Relaxed structures from a DFT study of these cases:
- the reaction OH* + Hacac → acac* + H2O (Hacac = acetylacetone (enol)) on β-Si3N4(0001) with 6.0 OH and 6.0 NH per nm²
- the reaction Hacac → acac* + H* (by O-H scission, opening one of the surface's Si-N bonds; Hacac = acetylacetone (enol)) on β-Si3N4(0001) with 6.0 OH and 6.0 NH per nm²
- acetylacetone (enol) adsorbed on β-Si3N4(0001) with 6.0 OH and 6.0 NH per nm²

They can include metastable forms and reference structures, such as a clean host or a free molecule. Learned potentials proposed many of the starting structures, and made any amorphous part.

A slab (H36N60O9Si45), relaxed in r2SCAN+rVV10 with the first 60 atoms held:
150
Lattice="13.1581 0 0 -6.5791 11.3953 0 0 0 30" pbc="T T F"
H 10.907 0.976 6
H 6.859 1.361 6
H 1.971 1.461 6
H 4.328 4.775 6
H 0.28 5.159 6
H 8.55 5.26 6
H -2.251 8.573 6
H 6.859 8.958 6
H 1.971 9.058 6
H 4.546 1.866 6.36
H -0.657 2.727 6.36
H 9.268 3.005 6.359
H -2.033 5.664 6.36
H 5.922 6.525 6.36
H 2.69 6.803 6.359
H 4.546 9.463 6.36
H -0.657 10.323 6.36
H -3.89 10.602 6.359
N 8.772 0 7.197
Si 10.487 0.212 7.197
Si 7.731 1.378 7.197
Si 1.52 2.207 7.197
N -0.203 2.392 7.197
N 4.609 2.426 7.197
N 8.752 2.779 7.197
N 2.193 3.798 7.197
Si 3.908 4.011 7.197
Si 1.152 5.177 7.197
Si 8.099 6.006 7.197
N -1.97 6.225 7.197
N 6.376 6.19 7.197
N 2.173 6.577 7.197
N -4.386 7.597 7.197
Si -2.672 7.809 7.197
Si 7.731 8.975 7.197
Si 1.52 9.804 7.197
N -0.203 9.989 7.197
N 4.609 10.023 7.197
N -4.406 10.375 7.197
N 4.386 0 8.649
N 10.985 1.02 8.649
N 1.97 1.372 8.649
N 6.782 1.406 8.649
Si 5.059 1.591 8.649
Si -1.152 2.42 8.649
Si 9.251 3.586 8.649
N -2.193 3.798 8.649
N 4.406 4.818 8.649
N 0.203 5.205 8.649
N 8.549 5.171 8.649
Si -1.52 5.39 8.649
Si 5.427 6.218 8.649
Si 2.672 7.384 8.649
N 4.386 7.597 8.649
N -2.173 8.617 8.649
N 1.97 8.969 8.649
N 6.782 9.003 8.649
Si 5.059 9.188 8.649
Si -1.152 10.017 8.649
Si -3.908 11.183 8.649
N 8.772 0 10.121
Si 10.493 0.195 10.098
Si 7.741 1.392 10.098
Si 1.503 2.206 10.098
N -0.222 2.394 10.101
N 4.613 2.412 10.102
N 8.766 2.791 10.099
N 2.19 3.796 10.121
Si 3.909 3.999 10.1
Si 1.159 5.188 10.096
Si 8.089 6.009 10.097
N -1.962 6.209 10.099
N 6.36 6.19 10.101
N 2.183 6.588 10.097
N -4.385 7.6 10.118
Si -2.666 7.797 10.098
Si 7.738 8.987 10.101
Si 1.504 9.807 10.097
N -0.221 9.997 10.099
N 4.613 10.002 10.102
N -4.393 10.388 10.099
N 1.941 1.371 11.549
N 6.799 1.43 11.549
N 0.218 5.222 11.547
N 8.556 5.187 11.539
N -2.158 8.592 11.548
N 1.94 8.972 11.548
N 10.994 0.991 11.55
Si 5.079 1.588 11.563
Si -1.168 2.4 11.563
Si 9.247 3.608 11.561
N 4.396 4.802 11.557
Si -1.504 5.385 11.563
Si 5.423 6.201 11.569
Si 2.665 7.404 11.556
N 6.799 9.022 11.552
Si 5.08 9.177 11.567
Si -1.164 10.004 11.563
Si -3.916 11.194 11.565
N 4.385 0.002 11.664
N -2.19 3.796 11.663
N 4.383 7.591 11.66
N 6.438 6.175 12.933
Si 10.469 0.218 13.018
Si 7.733 1.362 13.015
Si 1.529 2.206 13.013
N -0.172 2.41 12.972
N 4.563 2.445 12.974
N 8.759 2.734 12.963
Si 3.883 4.019 13.005
Si 1.146 5.154 13.009
Si 8.122 6.013 13.012
N -2 6.243 12.974
N 2.172 6.53 12.961
Si -2.684 7.82 13.017
Si 7.723 8.941 13.027
Si 1.536 9.815 13.015
N -0.167 10.021 12.968
N 4.565 10.038 12.968
N -4.402 10.321 12.967
N 8.77 0 13.148
N 2.184 3.789 13.148
N -4.376 7.594 13.142
H 4.082 1.816 13.618
H 9.521 2.658 13.636
H -0.478 3.123 13.634
H -2.479 5.625 13.629
H 2.951 6.453 13.612
H 4.122 9.415 13.643
H -3.631 10.227 13.628
H -0.471 10.735 13.629
H 5.978 6.437 13.796
H 1.884 0.429 14.241
H 6.018 1.971 14.217
H -0.557 5.752 14.246
H 1.851 8.03 14.231
H -1.307 9.003 14.24
O 10.924 1.084 14.324
O 6.744 1.332 14.314
O 2.063 1.382 14.319
H 11.842 1.39 14.253
H 8.425 4.256 14.282
O 4.355 4.921 14.304
O 0.178 5.121 14.324
O 8.661 5.195 14.32
O -2.222 8.689 14.319
O 6.772 8.94 14.347
O 2.05 8.976 14.318
H 6.047 9.578 14.278
H 3.895 4.692 15.118

A slab (H36N60O9Si45), relaxed in r2SCAN+rVV10 with the first 60 atoms held:
150
Lattice="13.1581 0 0 -6.5791 11.3953 0 0 0 30" pbc="T T F"
H 10.907 0.976 6
H 6.859 1.361 6
H 1.971 1.461 6
H 4.328 4.775 6
H 0.28 5.159 6
H 8.55 5.26 6
H -2.251 8.573 6
H 6.859 8.958 6
H 1.971 9.058 6
H 4.546 1.866 6.36
H -0.657 2.727 6.36
H 9.269 3.005 6.359
H -2.033 5.664 6.36
H 5.922 6.525 6.36
H 2.689 6.803 6.359
H 4.546 9.463 6.36
H -0.657 10.323 6.36
H -3.89 10.602 6.359
N 8.772 0 7.197
Si 10.487 0.212 7.197
Si 7.731 1.379 7.197
Si 1.52 2.207 7.197
N -0.203 2.392 7.197
N 4.609 2.426 7.197
N 8.752 2.779 7.197
N 2.193 3.798 7.197
Si 3.908 4.011 7.197
Si 1.152 5.177 7.197
Si 8.099 6.006 7.197
N -1.97 6.225 7.197
N 6.376 6.191 7.197
N 2.173 6.577 7.197
N -4.386 7.597 7.197
Si -2.672 7.809 7.197
Si 7.731 8.975 7.197
Si 1.52 9.804 7.197
N -0.203 9.989 7.197
N 4.609 10.023 7.197
N -4.406 10.375 7.197
N 4.386 0 8.649
N 10.985 1.02 8.649
N 1.97 1.372 8.649
N 6.783 1.406 8.649
Si 5.059 1.591 8.649
Si -1.152 2.42 8.649
Si 9.251 3.586 8.649
N -2.193 3.799 8.649
N 4.406 4.818 8.649
N 0.203 5.205 8.649
N 8.549 5.171 8.649
Si -1.52 5.389 8.649
Si 5.427 6.218 8.649
Si 2.672 7.384 8.649
N 4.386 7.597 8.649
N -2.173 8.617 8.649
N 1.97 8.969 8.649
N 6.782 9.003 8.649
Si 5.059 9.188 8.649
Si -1.152 10.017 8.649
Si -3.908 11.183 8.649
N 8.772 0.004 10.122
Si 10.493 0.198 10.096
Si 7.739 1.394 10.097
Si 1.504 2.206 10.098
N -0.222 2.39 10.1
N 4.614 2.412 10.099
N 8.763 2.794 10.1
N 2.192 3.794 10.116
Si 3.91 4 10.1
Si 1.157 5.181 10.095
Si 8.086 6.01 10.097
N -1.963 6.209 10.098
N 6.358 6.192 10.102
N 2.177 6.588 10.099
N -4.385 7.6 10.116
Si -2.665 7.795 10.098
Si 7.74 8.988 10.1
Si 1.509 9.81 10.098
N -0.218 9.995 10.101
N 4.615 10.007 10.098
N -4.391 10.388 10.098
N 10.991 0.996 11.548
N 1.94 1.37 11.549
N 6.796 1.431 11.549
N 0.209 5.18 11.535
N 8.554 5.191 11.541
N -2.158 8.592 11.548
Si 5.074 1.595 11.564
Si -1.166 2.405 11.562
Si 9.242 3.614 11.56
N 4.391 4.806 11.555
Si -1.504 5.38 11.559
Si 5.414 6.205 11.57
Si 2.661 7.397 11.562
N 1.96 8.986 11.556
N 6.8 9.024 11.551
Si 5.081 9.177 11.559
Si -1.165 10.003 11.562
Si -3.914 11.195 11.564
N 4.388 0.003 11.667
N 10.962 3.794 11.663
N 4.38 7.599 11.65
N 6.43 6.175 12.933
N 2.115 6.537 12.925
Si 10.469 0.225 13.01
Si 7.727 1.375 13.012
Si 1.528 2.207 13.014
N -0.177 2.404 12.976
N 4.559 2.459 12.967
N 8.751 2.744 12.966
Si 3.874 4.039 13.014
Si 1.137 5.156 13.004
Si 8.114 6.015 13.015
N -2.001 6.241 12.967
Si -2.685 7.816 13.015
Si 7.724 8.942 13.026
Si 1.538 9.824 13
N -0.165 10.022 12.974
N 4.567 10.046 12.959
N -4.398 10.321 12.965
N 2.176 3.79 13.149
N -4.379 7.595 13.146
N 8.766 0.013 13.154
H 4.087 1.833 13.619
H 9.512 2.671 13.639
H -0.476 3.127 13.63
H -2.467 5.62 13.629
H 4.143 9.407 13.627
H -3.626 10.224 13.625
H -0.467 10.756 13.614
H 5.952 6.376 13.803
H 2.456 6.915 13.8
H 1.884 0.424 14.229
H 11.84 1.395 14.245
H 6.017 1.974 14.231
H -1.297 8.999 14.209
O 10.926 1.076 14.328
O 6.742 1.332 14.317
O 2.057 1.377 14.318
H 8.402 4.262 14.29
O 4.383 4.887 14.328
O 0.18 5.121 14.329
O 8.643 5.199 14.328
H -0.537 5.773 14.264
O -2.211 8.685 14.314
O 2.072 8.954 14.303
O 6.77 8.96 14.346
H 6.055 9.606 14.26
H 3.796 4.801 15.084
H 2.09 9.463 15.119

A slab (C5H44N60O11Si45), relaxed in r2SCAN+rVV10 with the first 60 atoms held:
165
Lattice="13.1581 0 0 -6.5791 11.3953 0 0 0 30" pbc="T T F"
H 10.907 0.976 6
H 6.859 1.361 6
H 1.971 1.461 6
H 4.328 4.775 6
H 0.28 5.159 6
H 8.55 5.26 6
H -2.251 8.573 6
H 6.859 8.958 6
H 1.971 9.058 6
H 4.546 1.866 6.36
H -0.657 2.727 6.36
H 9.268 3.005 6.359
H -2.033 5.664 6.36
H 5.922 6.525 6.36
H 2.69 6.803 6.359
H 4.546 9.463 6.36
H -0.657 10.323 6.36
H -3.89 10.602 6.359
N 8.772 0 7.197
Si 10.487 0.212 7.197
Si 7.731 1.378 7.197
Si 1.52 2.207 7.197
N -0.203 2.392 7.197
N 4.609 2.426 7.197
N 8.752 2.779 7.197
N 2.193 3.798 7.197
Si 3.908 4.011 7.197
Si 1.152 5.177 7.197
Si 8.099 6.006 7.197
N -1.97 6.225 7.197
N 6.376 6.19 7.197
N 2.173 6.577 7.197
N -4.386 7.597 7.197
Si -2.672 7.809 7.197
Si 7.731 8.975 7.197
Si 1.52 9.804 7.197
N -0.203 9.989 7.197
N 4.609 10.023 7.197
N -4.406 10.375 7.197
N 4.386 0 8.649
N 10.985 1.02 8.649
N 1.97 1.372 8.649
N 6.782 1.406 8.649
Si 5.059 1.591 8.649
Si -1.152 2.42 8.649
Si 9.251 3.586 8.649
N -2.193 3.798 8.649
N 4.406 4.818 8.649
N 0.203 5.205 8.649
N 8.549 5.171 8.649
Si -1.52 5.39 8.649
Si 5.427 6.218 8.649
Si 2.672 7.384 8.649
N 4.386 7.597 8.649
N -2.173 8.617 8.649
N 1.97 8.969 8.649
N 6.782 9.003 8.649
Si 5.059 9.188 8.649
Si -1.152 10.017 8.649
Si -3.908 11.183 8.649
Si 10.488 0.199 10.11
Si 7.741 1.386 10.11
Si 1.504 2.207 10.095
N -0.218 2.405 10.093
N 4.614 2.411 10.095
N 8.772 2.788 10.098
N 2.195 3.79 10.127
Si 3.916 3.997 10.1
Si 1.161 5.175 10.089
Si 8.085 6.024 10.088
N -1.96 6.215 10.098
N 6.363 6.196 10.093
N 2.215 6.544 10.073
N -4.382 7.609 10.11
Si -2.661 7.803 10.102
Si 7.739 8.993 10.097
N -0.228 9.998 10.099
N 4.603 10.007 10.094
N -4.393 10.389 10.094
Si 1.489 9.779 10.155
N 2.189 11.373 10.182
N 1.932 1.371 11.543
Si 9.241 3.645 11.542
N 0.228 5.235 11.548
N 8.515 5.206 11.54
Si 2.708 7.326 11.535
N 6.799 9.047 11.548
Si -1.183 10.036 11.549
Si -3.914 11.208 11.548
N 4.377 0.02 11.631
N 11.004 1.009 11.555
N 6.809 1.475 11.562
Si 5.087 1.594 11.554
Si -1.163 2.422 11.551
N -2.192 3.811 11.642
N 4.432 4.779 11.557
Si -1.499 5.395 11.56
Si 5.421 6.201 11.554
N 4.4 7.596 11.598
N -2.152 8.595 11.56
N 1.824 8.817 11.607
Si 5.077 9.186 11.551
N -0.151 2.452 12.938
N 2.265 6.453 12.935
N 4.547 10.029 12.941
N -0.128 10.174 12.885
Si 10.56 0.246 13.048
Si 7.731 1.46 13.04
Si 1.537 2.203 13.011
N 4.558 2.415 12.966
N 8.736 2.851 12.97
Si 3.912 4.002 13.027
Si 1.188 5.122 12.994
Si 8.084 6.043 13.009
N -2.057 6.213 12.976
N 6.387 6.235 12.97
Si -2.707 7.815 13.019
Si 7.731 8.984 13.015
N -4.371 10.337 12.955
N 8.753 7.613 13.114
Si 1.056 8.995 13.141
N 2.214 3.768 13.161
N 8.882 0.251 13.329
H 4.071 1.789 13.606
H 9.525 2.711 13.598
H -2.615 5.592 13.563
H 4.084 9.382 13.581
H -3.596 10.239 13.609
H -0.495 3.091 13.65
H 2.977 6.516 13.663
H 6.01 6.895 13.658
H -0.53 10.657 13.679
O 0.128 7.861 13.891
H -0.66 5.624 14.066
H 2.075 11.072 14.123
H 1.865 0.394 14.19
H 5.967 1.991 14.217
H 8.443 4.272 14.211
H 5.983 9.522 14.22
H 12.107 1.229 14.288
O 2.016 1.348 14.317
O 6.749 1.426 14.349
O 0.182 5.17 14.291
H 5.263 5.212 14.255
O 8.607 5.226 14.325
H 0.563 7.102 14.3
O -2.309 8.686 14.344
O 6.801 9.012 14.346
O 11.169 1.008 14.365
O 4.398 4.785 14.367
O 2.179 9.2 14.379
H -1.356 8.56 14.495
O 4.366 7.639 14.717
C 2.044 9.083 15.713
C 4.101 7.679 15.921
H -0.047 9.416 15.999
H 0.927 10.88 16.017
C 0.91 9.83 16.327
C 2.95 8.391 16.447
H 6.019 7.039 16.573
H 4.712 5.888 16.85
C 4.981 6.948 16.894
H 0.95 9.782 17.413
H 2.806 8.389 17.519
H 4.868 7.294 17.919

A slab (C5H42N60O10Si45), relaxed in r2SCAN+rVV10 with the first 60 atoms held:
162
Lattice="13.1581 0 0 -6.5791 11.3953 0 0 0 30" pbc="T T F"
H 10.907 0.976 6
H 6.859 1.361 6
H 1.971 1.461 6
H 4.328 4.775 6
H 0.28 5.159 6
H 8.55 5.26 6
H -2.251 8.573 6
H 6.859 8.958 6
H 1.971 9.058 6
H 4.546 1.866 6.36
H -0.657 2.727 6.36
H 9.268 3.005 6.359
H -2.033 5.664 6.36
H 5.922 6.525 6.36
H 2.69 6.803 6.359
H 4.546 9.463 6.36
H -0.657 10.323 6.36
H -3.89 10.602 6.359
N 8.772 0 7.197
Si 10.487 0.212 7.197
Si 7.731 1.378 7.197
Si 1.52 2.207 7.197
N -0.203 2.392 7.197
N 4.609 2.426 7.197
N 8.752 2.779 7.197
N 2.193 3.798 7.197
Si 3.908 4.011 7.197
Si 1.152 5.177 7.197
Si 8.099 6.006 7.197
N -1.97 6.225 7.197
N 6.376 6.19 7.197
N 2.173 6.577 7.197
N -4.386 7.597 7.197
Si -2.672 7.809 7.197
Si 7.731 8.975 7.197
Si 1.52 9.804 7.197
N -0.203 9.989 7.197
N 4.609 10.023 7.197
N -4.406 10.375 7.197
N 4.386 0 8.649
N 10.985 1.02 8.649
N 1.97 1.372 8.649
N 6.782 1.406 8.649
Si 5.059 1.591 8.649
Si -1.152 2.42 8.649
Si 9.251 3.586 8.649
N -2.193 3.798 8.649
N 4.406 4.818 8.649
N 0.203 5.205 8.649
N 8.549 5.171 8.649
Si -1.52 5.39 8.649
Si 5.427 6.218 8.649
Si 2.672 7.384 8.649
N 4.386 7.597 8.649
N -2.173 8.617 8.649
N 1.97 8.969 8.649
N 6.782 9.003 8.649
Si 5.059 9.188 8.649
Si -1.152 10.017 8.649
Si -3.908 11.183 8.649
Si 10.495 0.195 10.096
Si 7.738 1.386 10.099
Si 1.507 2.207 10.104
N -0.22 2.396 10.096
N 4.624 2.416 10.098
N 8.761 2.789 10.099
N 2.192 3.798 10.118
Si 3.913 3.999 10.1
Si 1.162 5.19 10.098
Si 8.079 6.011 10.097
N -1.97 6.207 10.095
N 6.355 6.196 10.101
N 2.184 6.595 10.102
N -4.387 7.598 10.122
Si -2.667 7.797 10.101
Si 7.742 8.992 10.101
Si 1.504 9.804 10.099
N -0.218 9.989 10.097
N 4.618 10.004 10.103
N -4.394 10.391 10.101
N 2.195 11.394 10.124
N 10.999 0.992 11.549
Si 9.245 3.612 11.55
N 4.395 4.805 11.548
N 0.218 5.233 11.546
N 8.512 5.172 11.548
N 4.392 0.002 11.616
N 1.936 1.377 11.56
N 6.806 1.42 11.566
Si 5.072 1.592 11.567
Si -1.162 2.407 11.555
N 10.962 3.794 11.645
Si -1.501 5.381 11.552
Si 5.406 6.201 11.563
Si 2.665 7.408 11.566
N -2.16 8.584 11.558
N 1.942 8.98 11.556
N 6.81 9.031 11.559
Si 5.09 9.181 11.565
Si -1.17 10.003 11.557
Si -3.905 11.208 11.566
N 4.386 7.601 11.663
N 4.563 2.461 12.934
Si 10.489 0.213 13.012
Si 7.76 1.363 12.994
Si 1.535 2.223 13.031
N -0.176 2.436 12.962
N 8.779 2.738 12.973
Si 3.884 4.01 13.018
Si 1.147 5.168 13.017
Si 8.107 6.02 13.015
N -2.029 6.217 12.954
N 6.406 6.221 12.968
N 2.174 6.545 12.976
Si -2.682 7.801 13.023
Si 7.756 8.971 13.026
Si 1.52 9.82 13.019
N -0.175 10.033 12.961
N 4.577 10.034 12.975
N -4.371 10.334 12.972
N 2.181 3.811 13.148
N 8.787 0.002 13.162
N -4.384 7.593 13.155
H 9.581 2.621 13.592
H -0.475 3.166 13.61
H -2.492 5.594 13.615
H 2.952 6.433 13.627
H 6.098 6.935 13.628
H 4.103 9.413 13.629
H -0.587 10.677 13.644
H 4.448 1.851 13.741
H -3.618 10.342 13.669
H 8.472 4.202 14.134
H 11.865 1.428 14.198
H -0.578 5.774 14.218
H 1.866 8.041 14.24
H 6.043 9.574 14.246
H 1.922 0.458 14.28
O 10.957 1.089 14.312
O 6.744 1.362 14.302
O 4.34 4.885 14.323
O 0.155 5.142 14.315
H 5.263 5.176 14.251
O 8.616 5.152 14.305
O 6.772 8.938 14.331
H -1.317 8.974 14.278
O 2.039 8.994 14.33
O 1.964 1.421 14.376
O -2.196 8.577 14.366
O -2.118 11.388 14.717
C 6.904 1.287 15.625
H 9.031 1.429 15.733
C 4.713 0.132 15.921
H 8.175 2.955 15.975
C 8.145 1.882 16.187
C 5.936 0.733 16.404
H -3.236 10.074 16.635
H 2.848 0.351 16.882
C -2.879 11.062 16.928
H 8.192 1.743 17.264
H 6.1 0.754 17.472
H -2.498 11.041 17.947

A slab (C5H44N60O11Si45), relaxed in r2SCAN+rVV10 with the first 60 atoms held:
165
Lattice="13.1581 0 0 -6.5791 11.3953 0 0 0 30" pbc="T T F"
H 10.907 0.976 6
H 6.859 1.361 6
H 1.971 1.461 6
H 4.328 4.775 6
H 0.28 5.159 6
H 8.55 5.26 6
H -2.251 8.573 6
H 6.859 8.958 6
H 1.971 9.058 6
H 4.546 1.866 6.36
H -0.657 2.727 6.36
H 9.268 3.005 6.359
H -2.033 5.664 6.36
H 5.922 6.525 6.36
H 2.69 6.803 6.359
H 4.546 9.463 6.36
H -0.657 10.323 6.36
H -3.89 10.602 6.359
N 8.772 0 7.197
Si 10.487 0.212 7.197
Si 7.731 1.378 7.197
Si 1.52 2.207 7.197
N -0.203 2.392 7.197
N 4.609 2.426 7.197
N 8.752 2.779 7.197
N 2.193 3.798 7.197
Si 3.908 4.011 7.197
Si 1.152 5.177 7.197
Si 8.099 6.006 7.197
N -1.97 6.225 7.197
N 6.376 6.19 7.197
N 2.173 6.577 7.197
N -4.386 7.597 7.197
Si -2.672 7.809 7.197
Si 7.731 8.975 7.197
Si 1.52 9.804 7.197
N -0.203 9.989 7.197
N 4.609 10.023 7.197
N -4.406 10.375 7.197
N 4.386 0 8.649
N 10.985 1.02 8.649
N 1.97 1.372 8.649
N 6.782 1.406 8.649
Si 5.059 1.591 8.649
Si -1.152 2.42 8.649
Si 9.251 3.586 8.649
N -2.193 3.798 8.649
N 4.406 4.818 8.649
N 0.203 5.205 8.649
N 8.549 5.171 8.649
Si -1.52 5.39 8.649
Si 5.427 6.218 8.649
Si 2.672 7.384 8.649
N 4.386 7.597 8.649
N -2.173 8.617 8.649
N 1.97 8.969 8.649
N 6.782 9.003 8.649
Si 5.059 9.188 8.649
Si -1.152 10.017 8.649
Si -3.908 11.183 8.649
Si 10.495 0.197 10.095
Si 7.739 1.384 10.101
Si 1.506 2.208 10.102
N -0.219 2.399 10.097
N 4.616 2.413 10.102
N 8.761 2.789 10.099
N 2.189 3.798 10.118
Si 3.909 4 10.097
Si 1.159 5.189 10.099
Si 8.083 6.009 10.098
N -1.967 6.207 10.1
N 6.358 6.196 10.098
N 2.181 6.592 10.099
N -4.385 7.598 10.122
Si -2.664 7.796 10.1
Si 7.743 8.991 10.098
Si 1.505 9.805 10.097
N -0.22 9.99 10.1
N 4.616 10.005 10.099
N -4.391 10.391 10.103
N 2.197 11.392 10.118
N 11.006 0.993 11.542
N 4.382 4.819 11.539
N 8.52 5.175 11.549
N 1.942 1.377 11.556
N 6.803 1.397 11.558
Si 5.081 1.594 11.568
Si -1.16 2.41 11.559
Si 9.244 3.605 11.559
N 0.218 5.234 11.553
Si -1.503 5.385 11.564
Si 5.406 6.204 11.556
Si 2.665 7.403 11.562
N -2.158 8.586 11.556
N 1.942 8.973 11.551
N 6.804 9.025 11.55
Si 5.085 9.181 11.558
Si -1.165 10.003 11.563
Si -3.908 11.207 11.568
N 4.391 0 11.656
N -2.194 3.798 11.654
N 4.384 7.601 11.657
N 4.588 2.484 12.928
Si 10.485 0.217 13.002
Si 7.735 1.362 13.015
Si 1.549 2.221 13.029
N -0.164 2.435 12.963
N 8.766 2.73 12.96
Si 3.892 4.023 13.012
Si 1.152 5.166 13.019
Si 8.104 6.013 13.015
N -2.02 6.23 12.975
N 6.404 6.223 12.959
N 2.177 6.545 12.977
Si -2.689 7.81 13.021
Si 7.736 8.956 13.019
Si 1.542 9.82 13.012
N -0.163 10.024 12.972
N 4.576 10.033 12.966
N -4.395 10.329 12.971
N 8.791 -0.001 13.14
N 2.191 3.81 13.148
N 8.771 7.592 13.156
H 9.528 2.655 13.632
H -0.474 3.157 13.614
H -2.471 5.605 13.644
H 2.959 6.433 13.624
H 6.092 6.925 13.628
H 4.098 9.412 13.619
H -3.63 10.254 13.641
H -0.478 10.727 13.638
H 4.733 2.002 13.807
H 11.878 1.412 14.176
H 8.37 4.217 14.218
H 1.883 8.039 14.232
H -1.302 8.991 14.225
H 6.015 9.561 14.215
H 1.829 0.441 14.263
O 10.973 1.073 14.302
O 6.745 1.352 14.319
O 4.345 4.888 14.323
O 0.182 5.127 14.332
H 5.271 5.171 14.26
O 8.589 5.16 14.319
H -0.573 5.734 14.264
O -2.216 8.676 14.323
O 6.748 8.931 14.32
O 2.056 8.992 14.326
O 1.99 1.393 14.359
H 7.233 1.686 15.105
H 9.762 3.577 15.848
O 8.639 2.403 16.023
O 10.705 3.891 15.981
H 2.185 11.037 16.244
H 0.13 3.252 16.266
C 9.271 1.619 16.785
C 11.256 3.031 16.818
C 8.656 0.296 17.117
C -0.493 3.33 17.162
H 7.589 0.414 17.306
C 10.565 1.936 17.279
H -0.405 4.363 17.503
H 11.065 1.246 17.942
H -0.116 2.65 17.921
H 2.557 11.21 17.967
